Relaxed structures from a DFT study of an adlayer of acac on Rh(211)

They can include metastable forms and reference structures, such as a clean host or a free molecule. Learned potentials proposed many of the starting structures, and made any amorphous part.

A slab (C10H14O4Rh120), relaxed in rev-vdW-DF2 with the first 60 atoms held:
148
Lattice="13.4753 0 0 -2.6951 13.2031 0 0 0 27.5" pbc="T T F"
Rh 6.738 0 6
Rh -0.27 1.32 6
Rh 6.199 2.641 6
Rh -0.808 3.961 6
Rh 5.66 5.281 6
Rh -1.347 6.601 6
Rh 5.121 7.922 6
Rh -1.887 9.242 6
Rh 4.582 10.562 6
Rh -2.426 11.883 6
Rh 2.156 0.44 6.778
Rh 8.624 1.76 6.778
Rh 1.617 3.081 6.778
Rh 8.085 4.401 6.778
Rh 1.078 5.721 6.778
Rh 7.546 7.042 6.778
Rh 0.539 8.362 6.778
Rh 7.007 9.682 6.778
Rh 0 11.002 6.778
Rh 6.468 12.323 6.778
Rh 11.05 0.88 7.556
Rh 4.043 2.2 7.556
Rh 10.511 3.521 7.556
Rh 3.504 4.841 7.556
Rh 9.972 6.161 7.556
Rh 2.965 7.482 7.556
Rh 9.433 8.802 7.556
Rh 2.426 10.122 7.556
Rh 8.894 11.443 7.556
Rh 1.887 12.763 7.556
Rh 0 0 8.334
Rh 6.468 1.32 8.334
Rh -0.539 2.641 8.334
Rh 5.929 3.961 8.334
Rh -1.078 5.281 8.334
Rh 5.39 6.601 8.334
Rh -1.617 7.922 8.334
Rh 4.851 9.242 8.334
Rh -2.156 10.562 8.334
Rh 4.312 11.883 8.334
Rh 8.894 0.44 9.112
Rh 1.887 1.76 9.112
Rh 8.355 3.081 9.112
Rh 1.347 4.401 9.112
Rh 7.816 5.721 9.112
Rh 0.808 7.042 9.112
Rh 7.277 8.362 9.112
Rh 0.27 9.682 9.112
Rh 6.738 11.002 9.112
Rh -0.269 12.323 9.112
Rh 4.312 0.88 9.89
Rh 10.78 2.2 9.89
Rh 3.773 3.521 9.89
Rh 10.241 4.841 9.89
Rh 3.234 6.161 9.89
Rh 9.702 7.482 9.89
Rh 2.695 8.802 9.89
Rh 9.163 10.122 9.89
Rh 2.156 11.443 9.89
Rh 8.624 12.763 9.89
Rh 12.108 6.596 10.648
Rh 4.023 13.198 10.648
Rh 13.183 1.313 10.654
Rh 6.17 2.64 10.653
Rh 12.649 3.955 10.655
Rh 5.638 5.277 10.652
Rh 5.097 7.915 10.654
Rh 11.56 9.242 10.653
Rh 4.564 10.556 10.655
Rh 11.028 11.879 10.652
Rh 2.127 0.432 11.392
Rh 8.589 1.757 11.397
Rh 1.593 3.069 11.399
Rh 8.059 4.392 11.397
Rh 1.059 5.719 11.388
Rh 7.518 7.033 11.392
Rh 0.504 8.358 11.397
Rh 6.984 9.67 11.399
Rh -0.026 10.993 11.397
Rh 6.449 12.321 11.388
Rh 11.047 0.912 12.213
Rh 4.05 2.173 12.211
Rh 10.515 3.522 12.209
Rh 3.503 4.845 12.182
Rh 9.975 6.154 12.183
Rh 2.962 7.514 12.213
Rh 9.44 8.774 12.211
Rh 2.43 10.124 12.209
Rh 8.893 11.446 12.182
Rh 1.889 12.756 12.183
Rh -0.001 0.012 13.035
Rh 6.462 1.312 13.017
Rh -0.525 2.648 13.026
Rh 5.932 3.969 13.039
Rh -1.06 5.287 13.015
Rh 5.389 6.614 13.035
Rh 11.852 7.914 13.017
Rh 4.865 9.25 13.026
Rh -2.153 10.57 13.039
Rh 4.33 11.888 13.015
Rh 8.891 0.437 13.691
Rh 1.9 1.756 13.702
Rh 8.306 3.054 13.681
Rh 1.337 4.401 13.69
Rh 7.771 5.731 13.681
Rh 0.806 7.038 13.691
Rh 7.29 8.358 13.702
Rh 0.221 9.656 13.682
Rh 6.727 11.002 13.69
Rh -0.314 12.333 13.681
Rh 3.719 3.534 14.414
Rh 10.158 4.845 14.438
Rh 3.186 6.131 14.417
Rh 9.109 10.135 14.414
Rh 2.073 11.446 14.438
Rh 8.576 12.733 14.417
Rh 4.287 0.867 14.498
Rh 10.748 2.186 14.479
Rh 9.677 7.469 14.498
Rh 2.663 8.788 14.479
H -0.611 5.966 16.074
H 4.78 12.57 16.069
O 5.036 0.396 16.311
O 10.426 6.997 16.311
C 10.758 5.707 16.371
C 2.674 12.309 16.37
O 10.798 2.614 16.528
C 9.667 4.755 16.533
O 2.719 9.216 16.527
C 1.585 11.356 16.534
C 9.733 3.324 16.696
H 12.41 4.347 16.705
H 8.69 5.205 16.738
C 12.184 5.418 16.746
C 1.654 9.924 16.699
H 4.329 10.95 16.701
H 0.608 11.804 16.741
C 4.102 12.022 16.743
H 7.57 3.099 16.821
H -0.509 9.698 16.839
H 8.507 1.569 16.905
H 0.431 8.169 16.914
C 8.491 2.627 17.192
C 0.415 9.226 17.202
H -1.124 5.786 17.775
H 4.271 12.39 17.771
H 8.48 2.69 18.295
H 0.413 9.287 18.305

A slab (C10H14O4Rh120), relaxed in rev-vdW-DF2 with the first 60 atoms held:
148
Lattice="13.4753 0 0 -2.6951 13.2031 0 0 0 27.5" pbc="T T F"
Rh 6.738 0 6
Rh -0.27 1.32 6
Rh 6.199 2.641 6
Rh -0.808 3.961 6
Rh 5.66 5.281 6
Rh -1.347 6.601 6
Rh 5.121 7.922 6
Rh -1.887 9.242 6
Rh 4.582 10.562 6
Rh -2.426 11.883 6
Rh 2.156 0.44 6.778
Rh 8.624 1.76 6.778
Rh 1.617 3.081 6.778
Rh 8.085 4.401 6.778
Rh 1.078 5.721 6.778
Rh 7.546 7.042 6.778
Rh 0.539 8.362 6.778
Rh 7.007 9.682 6.778
Rh 0 11.002 6.778
Rh 6.468 12.323 6.778
Rh 11.05 0.88 7.556
Rh 4.043 2.2 7.556
Rh 10.511 3.521 7.556
Rh 3.504 4.841 7.556
Rh 9.972 6.161 7.556
Rh 2.965 7.482 7.556
Rh 9.433 8.802 7.556
Rh 2.426 10.122 7.556
Rh 8.894 11.443 7.556
Rh 1.887 12.763 7.556
Rh 0 0 8.334
Rh 6.468 1.32 8.334
Rh -0.539 2.641 8.334
Rh 5.929 3.961 8.334
Rh -1.078 5.281 8.334
Rh 5.39 6.601 8.334
Rh -1.617 7.922 8.334
Rh 4.851 9.242 8.334
Rh -2.156 10.562 8.334
Rh 4.312 11.883 8.334
Rh 8.894 0.44 9.112
Rh 1.887 1.76 9.112
Rh 8.355 3.081 9.112
Rh 1.347 4.401 9.112
Rh 7.816 5.721 9.112
Rh 0.808 7.042 9.112
Rh 7.277 8.362 9.112
Rh 0.27 9.682 9.112
Rh 6.738 11.002 9.112
Rh -0.269 12.323 9.112
Rh 4.312 0.88 9.89
Rh 10.78 2.2 9.89
Rh 3.773 3.521 9.89
Rh 10.241 4.841 9.89
Rh 3.234 6.161 9.89
Rh 9.702 7.482 9.89
Rh 2.695 8.802 9.89
Rh 9.163 10.122 9.89
Rh 2.156 11.443 9.89
Rh 8.624 12.763 9.89
Rh 12.647 3.96 10.648
Rh 5.098 7.92 10.65
Rh 4.023 13.199 10.649
Rh 13.181 1.311 10.654
Rh 6.176 2.639 10.654
Rh 5.633 5.28 10.653
Rh 12.109 6.602 10.655
Rh 11.563 9.24 10.654
Rh 4.56 10.555 10.656
Rh 11.027 11.878 10.651
Rh 2.128 0.436 11.397
Rh 8.602 1.758 11.385
Rh 1.586 3.071 11.396
Rh 8.058 4.4 11.397
Rh 1.06 5.717 11.388
Rh 7.517 7.032 11.395
Rh 0.512 8.364 11.399
Rh 6.981 9.674 11.395
Rh -0.03 10.997 11.392
Rh 6.44 12.323 11.4
Rh 11.048 0.909 12.21
Rh 4.043 2.202 12.209
Rh 10.513 3.531 12.183
Rh 3.51 4.811 12.214
Rh 9.978 6.163 12.209
Rh 2.965 7.481 12.183
Rh 9.441 8.774 12.213
Rh 2.428 10.154 12.213
Rh 8.891 11.44 12.183
Rh 1.886 12.771 12.184
Rh 0.004 -0.001 13.039
Rh 6.481 1.317 13.01
Rh 12.927 2.651 13.017
Rh 5.943 3.961 13.026
Rh -1.06 5.29 13.016
Rh 5.382 6.612 13.03
Rh -1.603 7.927 13.028
Rh 4.859 9.247 13.037
Rh -2.154 10.557 13.034
Rh 4.319 11.887 13.023
Rh 8.906 0.452 13.7
Rh 1.828 1.766 13.679
Rh 8.324 3.056 13.679
Rh 1.342 4.405 13.692
Rh 7.761 5.731 13.681
Rh 0.798 7.042 13.69
Rh 7.266 8.364 13.691
Rh 0.282 9.694 13.703
Rh 6.723 11.002 13.691
Rh -0.305 12.301 13.681
Rh 4.241 0.849 14.435
Rh 10.167 4.804 14.44
Rh 3.175 6.17 14.418
Rh 2.652 8.769 14.417
Rh 9.103 10.13 14.416
Rh 8.579 12.73 14.415
Rh 10.753 2.201 14.498
Rh 3.739 3.522 14.481
Rh 9.667 7.482 14.478
Rh 2.122 11.45 14.5
H 7.213 0.735 16.092
H -0.392 4.84 16.085
O 11.253 2.926 16.314
O 2.584 12.164 16.325
C 5.136 0.285 16.371
C 11.046 4.243 16.375
C 3.783 0.796 16.533
O 4.103 3.201 16.523
C 9.667 4.682 16.533
O 9.848 7.096 16.526
H 6.22 2.142 16.622
C 6.374 1.061 16.727
C 3.346 2.167 16.688
H 8.949 3.88 16.733
C 9.155 6.021 16.695
H 12.023 6.146 16.718
H 3.024 0.038 16.751
H 1.233 1.647 16.798
C 12.24 5.072 16.757
H 7.093 5.339 16.858
H 7.315 7.124 16.865
H 1.602 3.397 16.953
C 1.943 2.385 17.199
C 7.738 6.165 17.19
H 6.635 0.83 17.775
H -0.938 4.798 17.785
H 1.956 2.274 18.297
H 7.761 6.153 18.294

A slab (C10H14O4Rh120), relaxed in rev-vdW-DF2 with the first 60 atoms held:
148
Lattice="13.4753 0 0 -2.6951 13.2031 0 0 0 27.5" pbc="T T F"
Rh 6.738 0 6
Rh -0.27 1.32 6
Rh 6.199 2.641 6
Rh -0.808 3.961 6
Rh 5.66 5.281 6
Rh -1.347 6.601 6
Rh 5.121 7.922 6
Rh -1.887 9.242 6
Rh 4.582 10.562 6
Rh -2.426 11.883 6
Rh 2.156 0.44 6.778
Rh 8.624 1.76 6.778
Rh 1.617 3.081 6.778
Rh 8.085 4.401 6.778
Rh 1.078 5.721 6.778
Rh 7.546 7.042 6.778
Rh 0.539 8.362 6.778
Rh 7.007 9.682 6.778
Rh 0 11.002 6.778
Rh 6.468 12.323 6.778
Rh 11.05 0.88 7.556
Rh 4.043 2.2 7.556
Rh 10.511 3.521 7.556
Rh 3.504 4.841 7.556
Rh 9.972 6.161 7.556
Rh 2.965 7.482 7.556
Rh 9.433 8.802 7.556
Rh 2.426 10.122 7.556
Rh 8.894 11.443 7.556
Rh 1.887 12.763 7.556
Rh 0 0 8.334
Rh 6.468 1.32 8.334
Rh -0.539 2.641 8.334
Rh 5.929 3.961 8.334
Rh -1.078 5.281 8.334
Rh 5.39 6.601 8.334
Rh -1.617 7.922 8.334
Rh 4.851 9.242 8.334
Rh -2.156 10.562 8.334
Rh 4.312 11.883 8.334
Rh 8.894 0.44 9.112
Rh 1.887 1.76 9.112
Rh 8.355 3.081 9.112
Rh 1.347 4.401 9.112
Rh 7.816 5.721 9.112
Rh 0.808 7.042 9.112
Rh 7.277 8.362 9.112
Rh 0.27 9.682 9.112
Rh 6.738 11.002 9.112
Rh -0.269 12.323 9.112
Rh 4.312 0.88 9.89
Rh 10.78 2.2 9.89
Rh 3.773 3.521 9.89
Rh 10.241 4.841 9.89
Rh 3.234 6.161 9.89
Rh 9.702 7.482 9.89
Rh 2.695 8.802 9.89
Rh 9.163 10.122 9.89
Rh 2.156 11.443 9.89
Rh 8.624 12.763 9.89
Rh 13.189 1.315 10.647
Rh 6.181 2.635 10.646
Rh 12.647 3.96 10.649
Rh 5.64 5.281 10.646
Rh 12.102 6.602 10.655
Rh 5.096 7.924 10.655
Rh 11.567 9.24 10.652
Rh 4.559 10.558 10.651
Rh 11.025 11.875 10.659
Rh 4.016 13.195 10.657
Rh 2.122 0.435 11.403
Rh 8.592 1.756 11.4
Rh 1.598 3.08 11.39
Rh 8.064 4.398 11.391
Rh 1.051 5.718 11.394
Rh 7.522 7.036 11.395
Rh 0.512 8.353 11.398
Rh 6.981 9.683 11.397
Rh -0.026 11.001 11.399
Rh 6.438 12.319 11.397
Rh 11.046 0.89 12.178
Rh 4.041 2.207 12.177
Rh 10.507 3.523 12.201
Rh 3.503 4.842 12.202
Rh 9.981 6.131 12.223
Rh 2.973 7.45 12.224
Rh 9.436 8.802 12.187
Rh 2.424 10.121 12.187
Rh 8.888 11.478 12.216
Rh 1.88 12.795 12.215
Rh 6.462 1.323 13.038
Rh -0.508 2.647 13.002
Rh 5.948 3.97 12.996
Rh -1.069 5.287 13.017
Rh 5.4 6.61 13.012
Rh -1.618 7.927 13.037
Rh 4.856 9.248 13.04
Rh -2.151 10.57 13.04
Rh 4.308 11.877 13.035
Rh 10.764 13.199 13.039
Rh 8.86 0.432 13.68
Rh 1.864 1.754 13.684
Rh 8.327 3.084 13.685
Rh 1.325 4.402 13.686
Rh 7.798 5.725 13.693
Rh 0.793 7.043 13.696
Rh 7.263 8.364 13.69
Rh 0.25 9.681 13.693
Rh 6.736 11.01 13.699
Rh -0.27 12.331 13.701
Rh 10.773 2.195 14.419
Rh 3.773 3.509 14.428
Rh 9.634 7.491 14.416
Rh 2.628 8.81 14.416
Rh 9.116 10.095 14.418
Rh 2.105 11.411 14.418
Rh 4.272 0.881 14.513
Rh 10.218 4.823 14.487
Rh 3.225 6.141 14.489
Rh 8.567 12.766 14.521
H -0.205 4.603 16.168
H 6.398 5.834 16.206
O 11.069 0.203 16.428
O 4.163 1.502 16.43
H 12.544 2.266 16.424
C 11.484 2.543 16.389
H 5.641 3.567 16.356
C 4.58 3.843 16.364
C 10.555 1.435 16.49
C 3.657 2.735 16.509
C 11.22 3.977 16.503
O 10.029 4.494 16.546
C 4.32 5.275 16.493
H 8.499 0.817 16.582
O 3.132 5.795 16.555
H 5.288 7.201 16.57
H 1.606 2.135 16.689
H 12.154 5.913 16.672
C 12.409 4.855 16.81
C 5.514 6.148 16.785
H 8.768 2.559 16.963
C 9.17 1.544 17.066
H 1.912 3.868 17.094
C 2.304 2.846 17.156
H -0.761 4.693 17.859
H 5.765 6.049 17.857
H 9.221 1.286 18.139
H 2.407 2.563 18.219

A slab (C15H21O6Rh120), relaxed in rev-vdW-DF2 with the first 60 atoms held:
162
Lattice="13.4753 0 0 -2.6951 13.2031 0 0 0 27.5" pbc="T T F"
Rh 6.738 0 6
Rh -0.27 1.32 6
Rh 6.199 2.641 6
Rh -0.808 3.961 6
Rh 5.66 5.281 6
Rh -1.347 6.601 6
Rh 5.121 7.922 6
Rh -1.887 9.242 6
Rh 4.582 10.562 6
Rh -2.426 11.883 6
Rh 2.156 0.44 6.778
Rh 8.624 1.76 6.778
Rh 1.617 3.081 6.778
Rh 8.085 4.401 6.778
Rh 1.078 5.721 6.778
Rh 7.546 7.042 6.778
Rh 0.539 8.362 6.778
Rh 7.007 9.682 6.778
Rh 0 11.002 6.778
Rh 6.468 12.323 6.778
Rh 11.05 0.88 7.556
Rh 4.043 2.2 7.556
Rh 10.511 3.521 7.556
Rh 3.504 4.841 7.556
Rh 9.972 6.161 7.556
Rh 2.965 7.482 7.556
Rh 9.433 8.802 7.556
Rh 2.426 10.122 7.556
Rh 8.894 11.443 7.556
Rh 1.887 12.763 7.556
Rh 0 0 8.334
Rh 6.468 1.32 8.334
Rh -0.539 2.641 8.334
Rh 5.929 3.961 8.334
Rh -1.078 5.281 8.334
Rh 5.39 6.601 8.334
Rh -1.617 7.922 8.334
Rh 4.851 9.242 8.334
Rh -2.156 10.562 8.334
Rh 4.312 11.883 8.334
Rh 8.894 0.44 9.112
Rh 1.887 1.76 9.112
Rh 8.355 3.081 9.112
Rh 1.347 4.401 9.112
Rh 7.816 5.721 9.112
Rh 0.808 7.042 9.112
Rh 7.277 8.362 9.112
Rh 0.27 9.682 9.112
Rh 6.738 11.002 9.112
Rh -0.269 12.323 9.112
Rh 4.312 0.88 9.89
Rh 10.78 2.2 9.89
Rh 3.773 3.521 9.89
Rh 10.241 4.841 9.89
Rh 3.234 6.161 9.89
Rh 9.702 7.482 9.89
Rh 2.695 8.802 9.89
Rh 9.163 10.122 9.89
Rh 2.156 11.443 9.89
Rh 8.624 12.763 9.89
Rh 6.716 0 10.647
Rh 13.183 1.32 10.649
Rh 6.174 2.641 10.649
Rh 5.638 5.279 10.647
Rh 4.563 10.558 10.645
Rh 12.647 3.96 10.655
Rh 12.1 6.598 10.659
Rh 5.1 7.915 10.656
Rh 11.568 9.238 10.652
Rh 11.022 11.877 10.652
Rh 2.121 0.432 11.397
Rh 8.601 1.76 11.391
Rh 1.597 3.075 11.391
Rh 8.061 4.402 11.399
Rh 1.051 5.724 11.402
Rh 7.527 7.037 11.391
Rh 0.513 8.358 11.392
Rh 6.987 9.68 11.405
Rh -0.025 10.999 11.393
Rh 6.449 12.318 11.386
Rh 11.055 0.881 12.188
Rh 4.047 2.167 12.215
Rh 10.519 3.524 12.212
Rh 3.505 4.842 12.181
Rh 9.979 6.154 12.247
Rh 2.964 7.516 12.217
Rh 9.436 8.801 12.193
Rh 2.426 10.128 12.182
Rh 8.892 11.456 12.238
Rh 1.885 12.769 12.208
Rh 13.467 0.007 13.022
Rh 6.482 1.325 13.013
Rh -0.52 2.649 13.014
Rh 5.916 3.966 13.022
Rh -1.055 5.287 13.029
Rh 5.397 6.599 13.035
Rh 11.844 7.912 13.023
Rh 4.855 9.247 13.026
Rh -2.145 10.566 13.013
Rh 4.319 11.885 12.994
Rh 8.856 0.424 13.672
Rh 1.883 1.761 13.699
Rh 8.294 3.083 13.674
Rh 1.34 4.401 13.693
Rh 7.819 5.724 13.683
Rh 0.82 7.059 13.705
Rh 7.241 8.357 13.662
Rh 0.234 9.664 13.684
Rh 6.717 11.023 13.699
Rh -0.323 12.328 13.682
Rh 10.706 2.159 14.44
Rh 3.715 3.532 14.416
Rh 3.193 6.13 14.417
Rh 2.102 11.423 14.422
Rh 4.299 0.884 14.493
Rh 10.214 4.798 14.481
Rh 9.716 7.447 14.548
Rh 2.661 8.822 14.511
Rh 9.124 10.126 14.466
Rh 8.566 12.773 14.487
O 10.822 8.434 15.996
H 5.148 11.194 15.998
H 0.164 2.007 16.093
H -1.474 10.757 16.11
O 8.292 7.379 16.205
O 3.1 9.586 16.34
C 10.246 9.567 16.319
C 3.046 10.921 16.34
O 11.7 0.222 16.361
O 5.02 0.717 16.448
C 11.567 1.552 16.39
C 10.218 2.076 16.532
O 10.552 4.478 16.519
C 1.747 11.554 16.525
H 4.279 12.7 16.461
C 8.815 9.679 16.576
C 4.349 11.618 16.629
H 9.449 1.323 16.733
C 12.81 2.321 16.747
C 9.786 3.45 16.679
H 12.661 3.404 16.665
C 7.993 8.503 16.717
C 1.463 12.979 16.677
H 7.672 2.93 16.786
H 5.873 8.703 16.793
C 11.172 10.639 16.827
H 0.934 10.882 16.817
H 8.042 4.691 16.901
H -0.687 12.783 16.935
H 10.651 11.598 16.953
H 8.482 10.578 17.099
H 2.663 1.226 17.202
C 8.378 3.681 17.171
C 2.853 0.155 17.337
C 6.712 8.57 17.5
H 4.612 11.433 17.686
H -0.392 2.07 17.788
H -1.88 10.316 17.794
H 6.548 7.618 18.022
H 6.701 9.407 18.209
H 8.386 3.599 18.273
H 0.23 13.14 18.417

A slab (C15H21O6Rh120), relaxed in rev-vdW-DF2 with the first 60 atoms held:
162
Lattice="13.4753 0 0 -2.6951 13.2031 0 0 0 27.5" pbc="T T F"
Rh 6.738 0 6
Rh -0.27 1.32 6
Rh 6.199 2.641 6
Rh -0.808 3.961 6
Rh 5.66 5.281 6
Rh -1.347 6.601 6
Rh 5.121 7.922 6
Rh -1.887 9.242 6
Rh 4.582 10.562 6
Rh -2.426 11.883 6
Rh 2.156 0.44 6.778
Rh 8.624 1.76 6.778
Rh 1.617 3.081 6.778
Rh 8.085 4.401 6.778
Rh 1.078 5.721 6.778
Rh 7.546 7.042 6.778
Rh 0.539 8.362 6.778
Rh 7.007 9.682 6.778
Rh 0 11.002 6.778
Rh 6.468 12.323 6.778
Rh 11.05 0.88 7.556
Rh 4.043 2.2 7.556
Rh 10.511 3.521 7.556
Rh 3.504 4.841 7.556
Rh 9.972 6.161 7.556
Rh 2.965 7.482 7.556
Rh 9.433 8.802 7.556
Rh 2.426 10.122 7.556
Rh 8.894 11.443 7.556
Rh 1.887 12.763 7.556
Rh 0 0 8.334
Rh 6.468 1.32 8.334
Rh -0.539 2.641 8.334
Rh 5.929 3.961 8.334
Rh -1.078 5.281 8.334
Rh 5.39 6.601 8.334
Rh -1.617 7.922 8.334
Rh 4.851 9.242 8.334
Rh -2.156 10.562 8.334
Rh 4.312 11.883 8.334
Rh 8.894 0.44 9.112
Rh 1.887 1.76 9.112
Rh 8.355 3.081 9.112
Rh 1.347 4.401 9.112
Rh 7.816 5.721 9.112
Rh 0.808 7.042 9.112
Rh 7.277 8.362 9.112
Rh 0.27 9.682 9.112
Rh 6.738 11.002 9.112
Rh -0.269 12.323 9.112
Rh 4.312 0.88 9.89
Rh 10.78 2.2 9.89
Rh 3.773 3.521 9.89
Rh 10.241 4.841 9.89
Rh 3.234 6.161 9.89
Rh 9.702 7.482 9.89
Rh 2.695 8.802 9.89
Rh 9.163 10.122 9.89
Rh 2.156 11.443 9.89
Rh 8.624 12.763 9.89
Rh 6.182 2.637 10.644
Rh 12.112 6.597 10.646
Rh 5.098 7.917 10.649
Rh 11.568 9.239 10.647
Rh 4.032 13.198 10.646
Rh 13.184 1.314 10.655
Rh 12.639 3.957 10.655
Rh 5.635 5.281 10.653
Rh 4.56 10.557 10.656
Rh 11.023 11.882 10.657
Rh 2.133 0.438 11.394
Rh 8.614 1.749 11.413
Rh 1.583 3.073 11.401
Rh 8.066 4.394 11.393
Rh 1.048 5.71 11.405
Rh 7.522 7.04 11.391
Rh 0.524 8.363 11.393
Rh 6.98 9.682 11.395
Rh -0.03 11 11.396
Rh 6.442 12.324 11.428
Rh 11.047 0.873 12.202
Rh 4.037 2.202 12.202
Rh 10.514 3.534 12.238
Rh 3.507 4.808 12.222
Rh 9.977 6.169 12.182
Rh 2.964 7.478 12.185
Rh 9.428 8.808 12.209
Rh 2.426 10.155 12.214
Rh 8.897 11.433 12.242
Rh 1.889 12.772 12.177
Rh 0.019 0.007 13.037
Rh 6.488 1.333 12.985
Rh 12.933 2.644 13.026
Rh 5.937 3.959 13.008
Rh 12.386 5.288 13.035
Rh 5.394 6.6 13.041
Rh -1.583 7.934 12.995
Rh 4.842 9.235 13.036
Rh -2.15 10.565 13.012
Rh 4.302 11.883 13.022
Rh 1.861 1.764 13.691
Rh 8.349 3.1 13.681
Rh 1.331 4.402 13.702
Rh 7.787 5.722 13.669
Rh 0.796 7.041 13.696
Rh 7.24 8.355 13.684
Rh 0.28 9.69 13.695
Rh 6.712 10.961 13.685
Rh -0.29 12.318 13.682
Rh 8.869 0.45 13.762
Rh 4.318 0.869 14.428
Rh 3.17 6.168 14.416
Rh 9.716 7.476 14.437
Rh 2.65 8.77 14.419
Rh 10.777 2.2 14.453
Rh 3.767 3.502 14.49
Rh 10.182 4.861 14.502
Rh 9.143 10.087 14.482
Rh 2.117 11.441 14.514
Rh 8.563 12.742 14.487
O 8.352 0.197 15.82
H 6.993 3.164 16.161
H 6.216 0.906 16.317
H -0.944 9.324 16.252
H -1.882 10.849 16.285
C 5.158 1.191 16.353
O 10.841 1.828 16.42
O 9.784 5.376 16.42
H 11.497 7.242 16.446
C 10.479 7.644 16.422
O 2.023 12.058 16.441
C 4.224 0.096 16.508
C 11.345 0.613 16.512
H -0.058 1.167 16.491
C 4.91 2.623 16.481
H 5.889 4.536 16.529
H 7.299 6.351 16.542
C 9.423 6.654 16.5
C 10.382 9.084 16.506
C 6.369 12.637 16.531
C 7.824 12.616 16.509
O 3.73 3.16 16.559
O 9.269 9.752 16.563
C 6.116 3.486 16.749
C -1.805 9.839 16.708
H -0.528 12.736 16.684
H 8.273 11.757 17.019
C 12.741 0.528 17.077
H 2.493 1.256 17.089
C 8.065 6.922 17.087
H 7.818 7.99 17.062
H 10.422 12.701 17.081
C 2.874 0.23 17.155
H 5.994 10.661 17.229
H 4.58 11.763 17.343
C 5.668 11.689 17.462
H 6.385 3.394 17.817
H -1.616 9.923 17.794
H 12.727 0.912 18.112
H 8.066 6.571 18.135
H 0.273 13.15 18.22
H 5.96 11.886 18.506
